Relaxed structures: P63/mmc V2GaC(10-10) on Im-3m Cr(110)

1 cell of V2GaC(10-10) on 3 of Cr(110), with [1-210] along [001]; the film is strained by +1.3% and −1.9% in the plane and +0.8% along its normal. The learned potential PET-MAD placed the film on the substrate, for up to three pairs of terminations. DFT then relaxed up to 6 Å on each side of the interface, with the rest of the substrate held and the rest of the film rigid, and the same atoms of each slab alone.

The interface (10 C, 36 Cr, 10 Ga and 20 V atoms), relaxed in r2SCAN+rVV10:
76
Lattice="2.9508 0 0 0 12.5191 0 0 0 38.4" pbc="T T F"
Cr 1.475 0 7.11
Cr 0 2.086 7.11
Cr 1.475 4.173 7.11
Cr 0 6.26 7.11
Cr 1.475 8.346 7.11
Cr 0 10.433 7.11
Cr 0 0 9.196
Cr 1.475 2.086 9.196
Cr 0 4.173 9.196
Cr 1.475 6.26 9.196
Cr 0 8.346 9.196
Cr 1.475 10.433 9.196
Cr 1.475 0 11.283
Cr 0 2.086 11.283
Cr 1.475 4.173 11.283
Cr 0 6.26 11.283
Cr 1.475 8.346 11.283
Cr 0 10.433 11.283
Cr 0 0.019 13.342
Cr 0 8.327 13.343
Cr 1.475 10.432 13.328
Cr 1.475 2.115 13.388
Cr 0 4.173 13.429
Cr 1.475 6.231 13.389
Cr 0 10.433 15.338
Cr 1.475 0.042 15.392
Cr 1.475 8.304 15.392
Cr 0 2.111 15.489
Cr 0 6.235 15.49
Cr 1.475 4.173 15.64
Cr 1.475 10.433 17.245
Cr 0 0 17.435
Cr 0 8.347 17.435
Cr 1.475 2.085 17.64
Cr 1.475 6.262 17.641
Cr 0 4.173 18.378
C 0 1.583 19.069
C 0 6.766 19.07
Ga 0 10.434 19.214
V 1.475 0.031 19.466
V 1.475 8.317 19.466
V 1.475 2.19 20.484
V 1.476 6.158 20.485
Ga 1.475 10.434 21.257
Ga 0 4.174 21.381
V 0 8.368 21.64
V 0 12.499 21.64
C 1.475 1.178 22.297
C 1.476 7.17 22.298
V 2.95 2.18 23.164
V 0.001 6.168 23.165
Ga 0 10.434 23.409
V 1.474 0.016 23.996
Ga 1.476 4.174 24.036
V 1.476 8.332 23.996
C 2.949 1.045 24.875
C 0.001 7.304 24.876
V 1.475 2.115 25.718
V 1.478 6.233 25.72
Ga 1.477 10.433 25.714
V 0.001 8.415 26.528
V 0.001 12.451 26.529
Ga 0.001 4.173 26.554
C 1.476 0.993 27.378
C 1.477 7.356 27.378
V 0.001 2.097 28.224
V 0.003 6.251 28.223
Ga 0.004 10.432 28.317
Ga 1.477 4.174 28.958
V 1.479 8.397 29.064
V 1.478 12.465 29.063
C 0.003 0.915 30.002
C 0.003 7.426 30.003
V 1.481 2.124 30.523
V 1.48 6.218 30.523
Ga 0.003 4.167 31.331

The strained slab of P63/mmc V2GaC(10-10) alone (10 C, 10 Ga and 20 V atoms), relaxed in r2SCAN+rVV10:
40
Lattice="2.9508 0 0 0 12.5191 0 0 0 25.92" pbc="T T F"
Ga 2.946 10.437 6.288
V 1.47 8.455 7.244
V 1.47 12.419 7.244
C 2.945 1.109 7.776
C 2.946 7.246 7.776
V 1.469 2.089 8.72
V 1.47 6.267 8.72
Ga 1.469 10.437 8.863
Ga 2.945 4.178 9.419
V 2.945 0.012 9.607
V 2.945 8.344 9.607
C 1.469 1.098 10.435
C 1.47 7.258 10.436
V 2.944 2.153 11.28
V 2.946 6.204 11.281
Ga 2.945 10.438 11.267
Ga 1.47 4.178 12.085
V 1.47 8.376 12.09
V 1.468 12.499 12.09
C 2.943 1.049 12.963
C 2.946 7.308 12.964
V 1.469 2.119 13.806
V 1.472 6.237 13.808
Ga 1.47 10.437 13.802
Ga 2.945 4.177 14.642
V 2.946 8.419 14.616
V 2.945 12.455 14.617
C 1.469 0.997 15.466
C 1.471 7.36 15.466
V 2.945 2.101 16.312
V 2.948 6.255 16.311
Ga 2.949 10.437 16.405
Ga 1.47 4.178 17.046
V 1.473 8.402 17.152
V 1.472 12.469 17.151
C 2.948 0.919 18.09
C 2.948 7.43 18.091
V 1.475 2.128 18.611
V 1.474 6.222 18.611
Ga 2.948 4.171 19.418
